Relaxed point defects in TaZn2Cu3O6 (C2/m)

Each is one defect in a periodic cell, named by the atoms that it adds and removes. Nearby atoms may have rearranged, and its site needn't be the most stable one. Unless it was free, the lattice is the bulk crystal's, which may come from another functional.

One O vacancy (Cu24O47Ta8Zn16, charge +2), loosely relaxed in r2SCAN:
95
Lattice="10.709 0 -0.0002 -1.7891 9.2521 5.7826 -1.7891 -9.2521 5.7826" pbc="T T T"
O 4.555 -1.362 1.015
O 1.672 0.031 1.032
O 6.88 0.052 1.037
O 9.88 -1.477 1.096
O 9.837 1.449 1.072
Cu 4.538 -1.514 2.849
Cu 7.242 3.16 2.845
Cu 4.457 -4.56 2.867
Cu 1.791 -3.137 2.897
Cu 7.113 -3.127 2.854
Cu -0.814 -1.546 2.929
Cu 1.671 0.036 2.874
Cu 6.973 0.109 2.879
Cu -0.853 1.508 2.905
Cu 1.79 3.029 2.886
Cu 4.509 4.489 2.872
Cu 5.163 2.022 3.07
O 7.058 -6.105 4.725
O 4.562 -4.541 4.691
O 1.721 -3.222 4.727
O 7.1 -3.142 4.69
O 4.434 -1.466 4.682
O 1.838 0.011 4.702
O 7.222 0.022 4.705
O -0.924 1.467 4.737
O 4.397 1.459 4.681
O 1.738 3.151 4.713
O 7.129 3.157 4.682
O -0.827 4.625 4.721
O 4.559 4.558 4.705
O 7.121 6.082 4.727
O 1.748 -6.15 4.76
O -0.802 -4.661 4.756
O -0.909 -1.493 4.761
O 1.753 6.15 4.773
Zn 0.748 -7.682 5.634
Zn 3.597 -6.053 5.617
Ta 6.265 -4.584 5.735
Ta 3.566 0.017 5.667
Ta 0.874 4.602 5.719
Ta 6.276 4.599 5.726
Zn 6.222 -7.697 5.833
Zn 8.887 -6.171 5.846
Ta 0.861 -4.607 5.821
Zn 3.566 -3.068 5.783
Zn 8.916 -3.076 5.781
Zn 0.887 -1.525 5.808
Zn 6.227 -1.526 5.801
Ta 8.918 -0.002 5.763
Zn 0.884 1.531 5.84
Zn -1.781 3.076 5.83
Zn 3.557 6.049 5.832
Zn -1.772 6.155 5.845
Zn 6.244 1.507 5.898
Zn 3.559 3.051 5.864
Zn 0.87 7.711 5.91
Zn 6.307 7.657 5.902
O 2.699 -1.494 6.75
O 0.069 -6.17 6.837
O 5.372 -6.086 6.801
O 2.612 -4.713 6.831
O 7.932 -4.605 6.837
O 5.407 -3.17 6.847
O 8.059 -1.462 6.833
O 8.076 1.469 6.835
O 5.414 3.146 6.834
O 2.567 4.591 6.833
O 0.05 6.082 6.849
O 5.371 6.095 6.798
O 0.058 -3.193 6.902
O -0.131 0.009 6.893
O 5.206 -0.021 6.856
O 2.712 1.42 6.857
O 0.054 3.185 6.861
O 7.908 4.609 6.868
Cu 2.73 -1.531 8.564
Cu 8.002 -4.59 8.671
Cu -0.054 -3.088 8.724
Cu 5.394 -3.07 8.677
Cu 7.994 -1.563 8.668
Cu 5.278 -0.057 8.7
Cu 0.023 0.105 8.728
Cu 2.54 1.463 8.696
Cu 7.946 1.571 8.652
Cu 0.002 3.085 8.698
Cu 5.39 3.109 8.675
Cu 8.002 4.568 8.703
O 2.71 -1.638 10.389
O -2.749 -1.462 10.503
O -2.845 1.479 10.474
O 5.337 -0.04 10.554
O 0.067 0.112 10.6
O 2.5 1.512 10.567
Ta 1.879 -0.216 11.276
Ta 7.094 -0.018 11.53

One O vacancy (Cu24O47Ta8Zn16, charge +1, atomic moments summing to 0.7 μB), loosely relaxed in r2SCAN:
95
Lattice="10.709 0 -0.0002 -1.7891 9.2521 5.7826 -1.7891 -9.2521 5.7826" pbc="T T T"
O 4.557 -1.374 1.003
O 1.68 0.001 1.044
O 6.966 0.015 1.013
O 9.913 -1.459 1.074
O 9.876 1.419 1.066
Cu 4.645 1.805 2.677
Cu 4.517 -1.398 2.839
Cu 7.159 -3.16 2.868
Cu 1.78 -3.098 2.87
Cu -0.786 -1.517 2.913
Cu 1.719 0.005 2.881
Cu 6.975 0.103 2.861
Cu -0.856 1.475 2.901
Cu 7.065 3.027 2.869
Cu 1.895 3.089 2.878
Cu 4.391 4.506 2.888
O 4.423 1.478 4.606
O 7.093 -6.129 4.727
O -0.846 -4.647 4.728
O 4.496 -4.63 4.75
O 1.73 -3.146 4.696
O 7.103 -3.147 4.701
O -0.902 -1.486 4.75
O 4.439 -1.469 4.672
O 1.831 0.024 4.712
O 7.22 0.02 4.689
O -0.921 1.487 4.734
O 1.765 3.15 4.712
O 7.076 3.118 4.701
O -0.828 4.615 4.729
O 4.523 4.59 4.723
O 7.111 6.094 4.712
O 1.759 -6.144 4.765
O 1.776 6.121 4.751
Ta 3.584 0.049 5.604
Ta 0.881 -4.605 5.657
Ta 6.217 -4.621 5.667
Ta 8.913 -0.007 5.707
Ta 0.886 4.602 5.699
Ta 6.258 4.609 5.673
Zn 3.563 -3.082 5.838
Zn 6.225 -1.536 5.823
Zn -1.786 3.076 5.845
Zn 0.875 -7.696 5.876
Zn 6.257 -7.699 5.855
Zn -1.805 -6.16 5.919
Zn -1.803 -3.095 5.864
Zn 0.89 -1.528 5.911
Zn 0.891 1.533 5.865
Zn 6.245 1.534 5.875
Zn 3.572 3.07 5.876
Zn 3.551 6.095 5.904
Zn -1.776 6.16 5.866
Zn 0.886 7.709 5.874
Zn 6.314 7.683 5.944
Zn 3.504 -6.255 6.07
O 0.061 -6.11 6.83
O 5.419 -6.095 6.835
O 2.54 -4.617 6.843
O 7.892 -4.619 6.845
O 5.414 -3.175 6.83
O 2.736 -1.461 6.757
O 8.061 -1.445 6.828
O 5.219 0.01 6.819
O 2.747 1.436 6.845
O 8.088 1.46 6.835
O 5.407 3.173 6.839
O 7.899 4.61 6.839
O 0.066 6.082 6.828
O 5.386 6.091 6.811
O 0.048 -3.213 6.857
O -0.131 0.017 6.884
O 0.069 3.183 6.862
O 2.546 4.601 6.871
Cu 2.767 -1.48 8.574
Cu 7.981 -4.585 8.677
Cu -0.002 -3.174 8.694
Cu 5.402 -3.074 8.661
Cu 8.001 -1.55 8.66
Cu 5.295 -0.042 8.662
Cu -0.004 0.158 8.719
Cu 2.59 1.526 8.694
Cu -2.669 1.556 8.663
Cu 0.051 3.067 8.704
Cu 5.378 3.124 8.674
Cu 2.608 4.573 8.705
Cu 7.962 4.583 8.676
O 2.696 -1.574 10.399
O -2.712 -1.491 10.496
O 5.385 -0.03 10.511
O -2.745 1.491 10.492
O 0.068 0.12 10.585
O 2.541 1.541 10.566
Ta 1.877 -0.143 11.289
Ta 7.135 0.006 11.446

One Cu vacancy (Cu23O48Ta8Zn16, charge -1), loosely relaxed in r2SCAN:
95
Lattice="10.709 0 -0.0002 -1.7891 9.2521 5.7826 -1.7891 -9.2521 5.7826" pbc="T T T"
Ta -0.032 0.061 0.122
O 4.496 1.471 1.048
O 4.497 -1.461 1.051
O 9.868 -1.503 1.066
O 1.726 -0.017 1.062
O 7.032 -0.01 1.061
O 9.86 1.479 1.07
Cu 4.461 -4.617 2.89
Cu 1.785 -3.055 2.888
Cu 7.128 -3.062 2.889
Cu -0.889 -1.634 2.889
Cu 4.462 -1.508 2.889
Cu 1.878 -0.071 2.885
Cu 7.035 -0.064 2.893
Cu 4.462 1.551 2.888
Cu 1.906 3.143 2.889
Cu 7.01 3.137 2.89
Cu 4.459 4.596 2.89
O 1.742 -6.096 4.703
O 7.078 -6.099 4.737
O -0.822 -4.637 4.731
O 4.541 -4.617 4.721
O 7.073 -3.162 4.716
O 1.732 -3.144 4.719
O -0.946 -1.503 4.712
O 4.423 -1.463 4.727
O 1.886 -0.012 4.718
O 7.193 -0.016 4.717
O -0.941 1.476 4.708
O 4.425 1.47 4.728
O 1.756 3.172 4.716
O 7.065 3.155 4.725
O -0.8 4.647 4.717
O 4.553 4.622 4.73
O 1.74 6.095 4.722
O 7.071 6.08 4.718
Ta 8.953 0.062 5.65
Zn 0.875 -7.717 5.745
Zn 0.869 1.535 5.712
Zn 8.928 3.067 5.72
Zn 8.93 6.202 5.727
Zn 0.859 7.715 5.714
Zn -1.797 -6.182 5.843
Zn 3.568 -6.166 5.771
Ta 0.882 -4.625 5.755
Ta 6.248 -4.627 5.771
Zn 3.569 -3.084 5.784
Zn -1.799 -3.049 5.834
Zn 0.887 -1.534 5.81
Zn 6.272 -1.537 5.849
Ta 3.576 0.001 5.779
Zn 6.255 1.534 5.826
Zn 3.562 3.085 5.792
Ta 0.881 4.624 5.788
Ta 6.25 4.626 5.801
Zn 3.562 6.168 5.78
Zn 6.244 7.716 5.76
Zn 6.261 -7.717 5.852
O 0.064 -6.094 6.837
O 5.374 -6.079 6.845
O 2.575 -4.629 6.832
O 7.928 -4.603 6.844
O 0.059 -3.171 6.843
O 5.391 -3.156 6.839
O 2.73 -1.474 6.841
O 8.082 -1.45 6.834
O -0.1 -0.026 6.815
O 2.702 1.464 6.832
O 8.068 1.451 6.834
O 0.052 3.154 6.824
O 2.587 4.635 6.842
O 7.951 4.615 6.831
O 0.058 6.09 6.844
O 5.398 6.107 6.841
O 5.242 0.006 6.87
O 5.387 3.157 6.858
Cu -0.031 -0.023 8.643
Cu 8.025 -4.501 8.672
Cu -0.009 -3.113 8.673
Cu 5.347 -3.109 8.67
Cu -2.681 -1.5 8.67
Cu 2.673 -1.541 8.672
Cu 5.367 -0.03 8.703
Cu -2.681 1.472 8.672
Cu 2.672 1.521 8.671
Cu -0.007 3.076 8.653
Cu 5.342 3.082 8.69
Cu -2.684 4.627 8.672
O -2.738 -1.453 10.506
O 2.612 -1.475 10.503
O 0.097 0.007 10.475
O 5.439 -0.029 10.531
O -2.724 1.451 10.509
O 2.639 1.465 10.51
Ta 1.766 0 11.558

One Zn vacancy (Cu24O48Ta8Zn15, charge -2), loosely relaxed in r2SCAN:
95
Lattice="10.709 0 -0.0002 -1.7891 9.2521 5.7826 -1.7891 -9.2521 5.7826" pbc="T T T"
O 4.489 -1.467 1.032
O 9.862 -1.504 1.021
O 1.695 0.01 1.067
O 7.037 0.01 1.064
O 9.796 1.357 1.133
O 4.515 1.473 1.064
Cu 4.502 -4.624 2.898
Cu 7.154 -3.086 2.87
Cu -0.884 -1.547 2.857
Cu 4.455 -1.532 2.862
Cu 1.767 -0.009 2.897
Cu 7.139 -0.004 2.895
Cu 9.757 1.502 2.934
Cu 4.444 1.55 2.894
Cu 1.8 3.063 2.943
Cu 7.128 3.095 2.867
Cu -0.906 4.704 2.939
Cu 1.797 -3.088 2.959
O 6.987 -6.105 4.633
O -0.714 -4.505 4.637
O 7.052 6.085 4.649
O 1.732 -6.103 4.734
O 4.559 -4.62 4.722
O 7.12 -3.147 4.701
O -0.962 -1.457 4.694
O 4.394 -1.431 4.685
O 1.859 -0.005 4.73
O 7.215 -0.026 4.73
O 4.401 1.48 4.725
O 7.084 3.147 4.693
O 4.517 4.634 4.711
O 1.719 6.087 4.737
O 1.77 -3.141 4.79
O -0.939 1.481 4.759
O 1.718 3.161 4.765
O -0.797 4.639 4.767
Ta 6.354 -4.698 5.747
Ta 6.242 4.645 5.712
Ta 3.567 -9.216 5.781
Ta 8.916 -9.116 5.786
Zn 0.849 -7.682 5.787
Zn 6.286 -7.683 5.777
Zn 3.566 -6.104 5.78
Ta 0.777 -4.697 5.814
Zn 8.919 -3.16 5.78
Zn 3.565 -3.14 5.775
Zn 0.898 -1.586 5.774
Zn 6.23 -1.585 5.785
Ta -1.789 -0.042 5.782
Ta 3.564 -0.026 5.78
Zn 0.892 1.536 5.794
Zn 6.237 1.535 5.764
Zn -1.788 3.084 5.779
Zn 3.565 3.08 5.779
Ta 0.888 4.645 5.847
Zn -1.789 6.207 5.781
Zn 3.565 6.188 5.782
Zn 0.856 7.735 5.76
Zn 6.275 7.734 5.799
O 5.398 -6.103 6.827
O 2.573 -4.617 6.836
O 5.358 -3.14 6.768
O -0.085 -0.025 6.832
O 5.27 -0.004 6.831
O 2.728 1.481 6.834
O 8.068 1.482 6.801
O 5.412 3.161 6.794
O 2.613 4.634 6.847
O 7.928 4.639 6.791
O 5.412 6.087 6.822
O 0.142 -6.101 6.925
O 7.844 -4.505 6.923
O 0.009 -3.147 6.858
O 8.088 -1.456 6.871
O 2.735 -1.432 6.875
O 0.047 3.148 6.869
O 0.08 6.087 6.91
Cu 5.333 -3.089 8.599
Cu -2.63 1.504 8.627
Cu 5.328 3.061 8.615
Cu 8.037 4.71 8.619
Cu 2.629 -4.62 8.66
Cu -0.022 -3.09 8.689
Cu 2.674 -1.536 8.698
Cu 8.012 -1.547 8.709
Cu -0.008 -0.004 8.667
Cu 5.364 -0.009 8.665
Cu 2.687 1.553 8.664
Cu 0.004 3.099 8.694
O -2.664 1.357 10.428
O -2.734 -1.498 10.545
O 2.64 -1.469 10.528
O 0.092 0.012 10.498
O 5.434 0.009 10.494
O 2.618 1.471 10.495

One Ta vacancy (Cu24O48Ta7Zn16, charge -5), loosely relaxed in r2SCAN:
95
Lattice="10.709 0 -0.0002 -1.7891 9.2521 5.7826 -1.7891 -9.2521 5.7826" pbc="T T T"
O 4.473 -1.49 1.016
O 4.469 1.49 1.015
O 6.976 0.004 1.107
O 1.862 -0.013 1.195
Cu 4.459 -4.626 2.89
Cu 1.808 -3.107 2.942
Cu 7.092 -3.115 2.917
Cu 9.671 -1.689 2.915
Cu 4.378 -1.518 2.851
Cu 7.149 0.005 2.907
Cu 4.383 1.518 2.851
Cu 9.67 1.687 2.913
Cu 1.815 3.118 2.942
Cu 7.092 3.108 2.919
Cu 1.896 -0.007 2.958
O -0.617 -7.359 4.624
O 7.05 5.997 4.647
O -0.631 7.367 4.621
O 1.867 -5.965 4.675
O 7.046 -6 4.65
O 4.578 -4.588 4.713
O -0.802 -4.513 4.713
O 7.074 -3.116 4.744
O 4.367 -1.454 4.686
O -0.945 -1.446 4.725
O 7.217 0.001 4.734
O -0.948 1.446 4.724
O 4.368 1.452 4.685
O 7.074 3.114 4.747
O -0.8 4.512 4.712
O 4.578 4.588 4.713
O 1.858 5.971 4.68
O 1.762 -3.103 4.768
O 1.838 -0.001 4.792
O 1.764 3.104 4.767
Zn 6.396 -7.847 5.691
Ta 0.853 -4.689 5.717
Ta 0.851 4.686 5.725
Zn 6.392 7.847 5.698
Zn -1.79 -6.458 5.787
Zn 3.566 -6.157 5.786
Ta 6.279 -4.686 5.831
Zn -1.788 -3.072 5.782
Zn 3.565 -3.112 5.786
Zn 0.902 -1.561 5.808
Zn 6.233 -1.558 5.757
Ta -1.786 -0.001 5.785
Ta 3.567 0.001 5.779
Zn 0.902 1.559 5.799
Zn 6.234 1.558 5.763
Zn -1.788 3.071 5.783
Zn 3.567 3.112 5.784
Ta 6.279 4.686 5.835
Zn 3.566 6.155 5.783
Zn -1.789 6.461 5.789
Zn 0.735 -7.852 5.877
Zn 0.743 7.843 5.855
O 2.555 -4.59 6.848
O 7.939 -4.527 6.841
O 0.061 -3.12 6.815
O 5.375 -3.103 6.793
O 8.08 -1.449 6.841
O -0.079 0 6.832
O 5.295 0 6.77
O 8.082 1.445 6.845
O 0.062 3.115 6.814
O 5.372 3.102 6.795
O 7.937 4.521 6.844
O 2.555 4.59 6.849
O 7.76 -7.385 6.942
O 0.089 -5.998 6.912
O 5.277 -5.966 6.884
O 2.768 -1.451 6.878
O 2.767 1.451 6.877
O 0.082 5.994 6.912
O 5.275 5.966 6.882
O 7.754 7.375 6.945
Cu 0.047 -3.122 8.643
Cu 5.332 -3.104 8.618
Cu -2.544 -1.7 8.65
Cu 5.24 -0.002 8.603
Cu 0.053 3.108 8.641
Cu 5.327 3.112 8.62
Cu -2.681 -4.629 8.669
Cu 2.668 -4.627 8.672
Cu 2.759 -1.517 8.713
Cu -0.004 0.007 8.657
Cu 2.746 1.519 8.711
Cu -2.537 1.698 8.654
Cu 8.023 4.628 8.671
O 5.271 -0.004 10.366
O 2.664 -1.491 10.548
O 0.154 -0.001 10.458
O 2.661 1.49 10.547
Ta 1.778 -0.001 11.563

One Ta vacancy (Cu24O48Ta7Zn16, charge -4, atomic moments summing to 1 μB), relaxed in r2SCAN:
95
Lattice="10.709 0 -0.0002 -1.7891 9.2521 5.7826 -1.7891 -9.2521 5.7826" pbc="T T T"
O 4.471 -1.488 1.018
O 4.466 1.488 1.017
O 6.978 0.003 1.109
O 9.555 -1.862 1.165
O 1.865 -0.012 1.193
O 9.561 1.852 1.16
Cu 4.459 -4.626 2.89
Cu 1.812 -3.11 2.942
Cu 7.095 -3.119 2.916
Cu 9.667 -1.701 2.917
Cu 4.376 -1.52 2.85
Cu 7.148 0.005 2.908
Cu 4.382 1.52 2.85
Cu 9.664 1.699 2.914
Cu 1.815 3.12 2.942
Cu 7.095 3.112 2.918
Cu 1.903 -0.008 2.951
O -0.63 -7.374 4.623
O 7.052 -6.007 4.65
O 7.053 6.004 4.649
O -0.641 7.381 4.619
O 1.861 -5.967 4.675
O 4.576 -4.589 4.711
O -0.798 -4.516 4.709
O 7.076 -3.117 4.743
O 4.366 -1.453 4.683
O -0.947 -1.446 4.724
O 7.216 0.001 4.733
O -0.949 1.446 4.721
O 4.367 1.45 4.682
O 7.075 3.114 4.745
O -0.796 4.516 4.709
O 4.575 4.589 4.71
O 1.852 5.973 4.68
O 1.763 -3.102 4.767
O 1.838 -0.002 4.785
O 1.765 3.103 4.766
Zn 6.396 -7.845 5.699
Ta 0.856 -4.689 5.723
Ta 0.854 4.685 5.73
Zn 6.392 7.844 5.706
Zn -1.791 -6.456 5.788
Zn 3.566 -6.157 5.786
Ta 6.276 -4.685 5.825
Zn -1.788 -3.076 5.783
Zn 3.566 -3.11 5.786
Zn 0.901 -1.561 5.808
Zn 6.234 -1.558 5.755
Ta -1.786 -0.001 5.786
Ta 3.567 0.001 5.78
Zn 0.901 1.559 5.798
Zn 6.235 1.558 5.762
Zn -1.788 3.075 5.782
Zn 3.566 3.109 5.784
Ta 6.277 4.685 5.826
Zn 3.565 6.155 5.783
Zn -1.789 6.458 5.789
Zn 0.743 7.842 5.848
Ta 3.567 9.252 5.782
Zn 0.734 -7.849 5.87
O 2.558 -4.59 6.85
O 7.937 -4.533 6.843
O 0.059 -3.12 6.817
O 5.375 -3.102 6.794
O 8.081 -1.449 6.843
O -0.077 0.001 6.833
O 5.295 0 6.775
O 8.083 1.446 6.847
O 0.061 3.115 6.815
O 5.372 3.102 6.796
O 7.935 4.526 6.845
O 0.082 -6.003 6.911
O 5.283 -5.968 6.883
O 2.768 -1.449 6.881
O 2.766 1.449 6.88
O 2.557 4.59 6.851
O 0.077 6 6.912
O 5.281 5.969 6.881
Cu 0.044 -3.126 8.643
Cu 5.329 -3.108 8.619
Cu -2.54 -1.712 8.649
Cu 5.231 -0.003 8.61
Cu 0.051 3.111 8.641
Cu 5.325 3.114 8.62
Cu -2.68 -4.629 8.668
Cu 2.668 -4.627 8.672
Cu 2.759 -1.519 8.714
Cu -0.002 0.007 8.657
Cu 2.745 1.521 8.712
Cu -2.532 1.71 8.653
Cu 8.025 4.627 8.67
O 5.267 -0.004 10.367
O 2.665 -1.49 10.547
O 0.153 -0.001 10.457
O 2.664 1.489 10.546

One interstitial O atom (Cu24O49Ta8Zn16, charge -2), loosely relaxed in r2SCAN:
97
Lattice="10.709 0 -0.0002 -1.7891 9.2521 5.7826 -1.7891 -9.2521 5.7826" pbc="T T T"
Ta 5.381 -0.001 0.119
Ta 0.018 0 0.497
O 2.011 -0.001 0.926
O 4.522 -1.499 1.041
O 4.521 1.5 1.041
O 7.08 0.001 1.072
O 0.024 0.001 2.401
Cu 2.084 0 2.836
Cu 9.785 -4.462 2.897
Cu 1.756 -3.105 2.911
Cu 7.26 -3.058 2.906
Cu 9.643 -1.759 2.864
Cu 4.386 -1.43 2.883
Cu 7.121 0.002 2.902
Cu 4.387 1.431 2.883
Cu 9.644 1.76 2.864
Cu 1.755 3.104 2.913
Cu 7.262 3.054 2.907
Cu 9.786 4.461 2.897
O 7.026 -5.981 4.623
O 7.028 5.98 4.621
O 1.728 -6.073 4.724
O -0.793 -4.622 4.734
O 4.532 -4.614 4.711
O 1.711 -3.15 4.736
O 7.092 -3.125 4.744
O -1.036 -1.503 4.734
O 4.415 -1.441 4.732
O 1.926 0 4.717
O 7.201 0.001 4.742
O 4.416 1.441 4.732
O -1.036 1.503 4.734
O 7.092 3.122 4.745
O 1.711 3.151 4.738
O -0.792 4.62 4.735
O 4.531 4.613 4.709
O 1.73 6.072 4.724
Zn 0.907 -7.745 5.562
Zn 6.275 -7.713 5.622
Zn 8.901 -6.171 5.606
Zn 8.902 6.169 5.608
Zn 0.907 7.745 5.56
Zn 6.275 7.712 5.623
Zn 3.543 -3.074 5.711
Zn 0.886 -1.529 5.667
Zn 0.886 1.529 5.667
Zn 3.543 3.074 5.712
Zn 3.58 -6.154 5.755
Ta 6.241 -4.619 5.81
Zn 6.249 -1.534 5.781
Ta -1.789 -0.001 5.785
Zn 6.25 1.534 5.787
Ta 6.241 4.618 5.809
Zn 3.581 6.154 5.757
Ta 0.859 -4.643 5.867
Zn 8.894 -3.059 5.861
Ta 3.578 0 5.855
Zn 8.894 3.059 5.862
Ta 0.858 4.646 5.869
O 7.936 -7.526 6.738
O 7.936 7.526 6.738
O 5.383 -6.043 6.85
O 2.597 -4.611 6.831
O 7.926 -4.598 6.841
O 0.044 -3.114 6.844
O 5.356 -3.107 6.784
O -0.054 0 6.764
O 0.045 3.115 6.844
O 5.354 3.107 6.786
O 2.597 4.611 6.831
O 7.925 4.599 6.841
O 5.384 6.043 6.849
O 0.049 -6.062 6.881
O 2.707 -1.477 6.857
O 8.064 -1.422 6.926
O 5.26 0 6.918
O 8.065 1.421 6.926
O 2.708 1.477 6.858
O 0.05 6.061 6.88
Cu 5.294 -3.123 8.6
Cu 0.162 0.002 8.582
Cu 5.292 3.125 8.602
Cu 2.646 -4.587 8.664
Cu 0.07 -3.116 8.678
Cu 2.633 -1.553 8.689
Cu 2.631 1.553 8.69
Cu 0.071 3.115 8.679
Cu 2.648 4.587 8.665
Cu 7.922 -1.37 8.774
Cu 5.528 -0.001 8.761
Cu 7.923 1.367 8.774
O 0.263 0 10.397
O 2.663 -1.476 10.526
O 2.661 1.476 10.526
O -2.756 -1.42 10.62
O 5.544 -0.001 10.611
O -2.756 1.418 10.62

One interstitial O atom (Cu24O49Ta8Zn16, charge -1, atomic moments summing to 1 μB), loosely relaxed in r2SCAN:
97
Lattice="10.709 0 -0.0002 -1.7891 9.2521 5.7826 -1.7891 -9.2521 5.7826" pbc="T T T"
Ta 5.373 -0.005 0.107
Ta 0.001 0.012 0.467
O 1.948 -0.022 0.952
O 4.515 -1.492 1.059
O 7.073 0.001 1.075
O 4.51 1.482 1.063
O -0.039 0.086 2.464
Cu 2.021 -0.033 2.85
Cu -0.889 -4.502 2.883
Cu 1.762 -3.12 2.895
Cu 7.251 -3.055 2.903
Cu 9.703 -1.734 2.877
Cu 4.385 -1.448 2.898
Cu 7.118 -0.01 2.902
Cu 4.381 1.429 2.899
Cu 9.657 1.734 2.851
Cu 1.781 3.122 2.895
Cu 7.225 3.062 2.902
Cu -0.89 4.525 2.885
O 7.037 -6 4.626
O 7.041 6.003 4.631
O 1.735 -6.086 4.725
O -0.788 -4.613 4.719
O 4.538 -4.626 4.709
O 1.717 -3.158 4.722
O 7.099 -3.128 4.735
O -1.019 -1.499 4.745
O 4.405 -1.441 4.741
O 1.929 -0.009 4.728
O 7.22 -0.003 4.735
O 4.405 1.432 4.738
O -1.03 1.502 4.729
O 7.099 3.125 4.73
O 1.719 3.153 4.72
O -0.787 4.609 4.716
O 4.544 4.621 4.708
O 1.739 6.074 4.722
Zn 0.895 -7.742 5.591
Zn 6.257 -7.709 5.619
Zn 8.906 -6.159 5.597
Zn 8.91 6.166 5.604
Zn 0.895 7.728 5.572
Zn 6.279 7.712 5.639
Zn 3.548 -3.078 5.703
Zn 0.884 -1.534 5.662
Zn 0.882 1.531 5.65
Zn 3.552 3.074 5.699
Zn 3.573 -6.166 5.772
Ta 6.238 -4.617 5.794
Zn -1.806 -3.07 5.844
Zn 6.24 -1.528 5.762
Ta -1.791 -0.002 5.821
Zn 6.244 1.527 5.761
Zn -1.807 3.066 5.846
Ta 6.243 4.621 5.804
Zn 3.58 6.162 5.767
Ta 0.87 -4.643 5.855
Ta 3.573 -0.003 5.898
Ta 0.873 4.636 5.86
O 7.94 -7.536 6.742
O 2.602 -4.615 6.829
O 7.932 -4.61 6.836
O 0.051 -3.129 6.844
O 5.369 -3.12 6.788
O -0.054 0.006 6.778
O 0.051 3.125 6.843
O 5.371 3.117 6.784
O 2.605 4.612 6.828
O 7.938 4.607 6.83
O 5.405 6.063 6.849
O 7.978 7.559 6.76
O 0.042 -6.075 6.859
O 5.4 -6.058 6.852
O 2.704 -1.487 6.867
O 8.058 -1.433 6.919
O 5.271 0.001 6.918
O 8.06 1.432 6.921
O 2.702 1.484 6.86
O 0.043 6.067 6.857
Cu 5.298 -3.115 8.606
Cu 0.133 0.004 8.601
Cu 5.3 3.118 8.601
Cu 2.668 -4.575 8.661
Cu 0.065 -3.115 8.677
Cu 2.624 -1.566 8.698
Cu 2.617 1.566 8.691
Cu 0.058 3.112 8.677
Cu 2.666 4.572 8.661
Cu 7.922 -1.384 8.766
Cu 5.522 0.002 8.762
Cu 7.924 1.388 8.769
O 0.222 -0.002 10.421
O 2.655 -1.474 10.531
O 2.639 1.474 10.526
O -2.768 -1.41 10.609
O 5.535 0.005 10.614
O -2.767 1.414 10.616

One interstitial Cu atom (Cu25O48Ta8Zn16, charge +1), loosely relaxed in r2SCAN:
97
Lattice="10.709 0 -0.0002 -1.7891 9.2521 5.7826 -1.7891 -9.2521 5.7826" pbc="T T T"
Ta 5.358 0.023 0.08
Ta -0.009 0.063 0.116
O 4.538 -1.482 1.063
O 9.75 -1.342 1.113
O 1.71 -0.025 1.059
O 7.076 0.051 1.055
O 4.488 1.493 1.059
O 9.862 1.551 1.072
Cu -0.732 4.462 2.844
Cu 7.159 -3.064 2.89
Cu 4.445 -1.527 2.893
Cu 1.835 -0.002 2.889
Cu 7.206 0.05 2.887
Cu 4.435 1.528 2.889
Cu 9.784 1.581 2.907
Cu 1.801 3.1 2.916
Cu 7.136 3.12 2.891
Cu 4.513 4.622 2.909
Cu 2.011 -3.111 2.97
Cu 9.657 -1.328 2.953
Zn 8.924 6.18 4.482
O 7.078 -6.082 4.714
O 1.726 -6.05 4.734
O 4.57 -4.631 4.712
O 7.093 -3.157 4.717
O 4.409 -1.442 4.722
O 1.904 0.003 4.72
O 7.269 0.033 4.719
O -0.946 1.482 4.737
O 4.413 1.457 4.718
O 1.744 3.178 4.744
O 7.105 3.218 4.722
O -0.732 4.577 4.689
O 4.569 4.631 4.741
O 1.71 6.089 4.729
O 7.006 6.098 4.678
O -0.771 -4.617 4.772
O 1.757 -3.17 4.775
O -0.946 -1.426 4.769
Zn 0.889 -7.692 5.694
Zn 6.235 -7.692 5.704
Zn 3.574 -6.159 5.723
Zn 8.932 -6.131 5.733
Zn 3.576 -3.079 5.725
Zn 8.932 -3.058 5.727
Zn 0.896 -1.532 5.707
Zn 6.251 -1.523 5.701
Zn 0.909 1.547 5.718
Zn 6.246 1.547 5.683
Zn -1.779 3.111 5.746
Zn 3.585 3.07 5.708
Zn 3.588 6.183 5.707
Zn 0.916 7.731 5.741
Zn 6.23 7.738 5.715
Ta 6.246 -4.616 5.815
Ta 0.906 -4.619 5.908
Ta -1.777 0.048 5.88
Ta 3.576 0.002 5.859
Ta 0.949 4.63 5.894
Ta 6.229 4.61 5.892
O 5.403 -6.081 6.844
O 7.96 -4.614 6.825
O 5.373 -3.136 6.81
O 8.055 -1.455 6.825
O -0.059 0.035 6.848
O 5.293 0.01 6.837
O 2.714 1.489 6.839
O 5.38 3.127 6.838
O 2.66 4.621 6.835
O 5.436 6.137 6.842
O 0.065 -6.119 6.872
O 2.627 -4.638 6.866
O 0.044 -3.12 6.859
O 2.719 -1.47 6.854
O 8.052 1.512 6.863
O 0.022 3.179 6.851
O 7.913 4.546 6.902
O 0.187 6.132 6.908
Cu -1.758 6.237 7.247
Cu 5.113 -3.103 8.616
Cu -2.612 -1.284 8.641
Cu 0.004 -3.095 8.687
Cu 2.662 -1.514 8.682
Cu 0.03 0.012 8.678
Cu 5.403 0.03 8.667
Cu 2.655 1.535 8.67
Cu 7.97 1.563 8.694
Cu 5.337 3.077 8.671
Cu -0.018 3.154 8.687
Cu 7.996 4.483 8.744
Cu 2.702 4.627 8.67
O -2.693 -1.369 10.482
O 2.614 -1.441 10.511
O 0.102 0.018 10.51
O 5.489 0.004 10.5
O -2.75 1.494 10.528
O 2.609 1.464 10.499
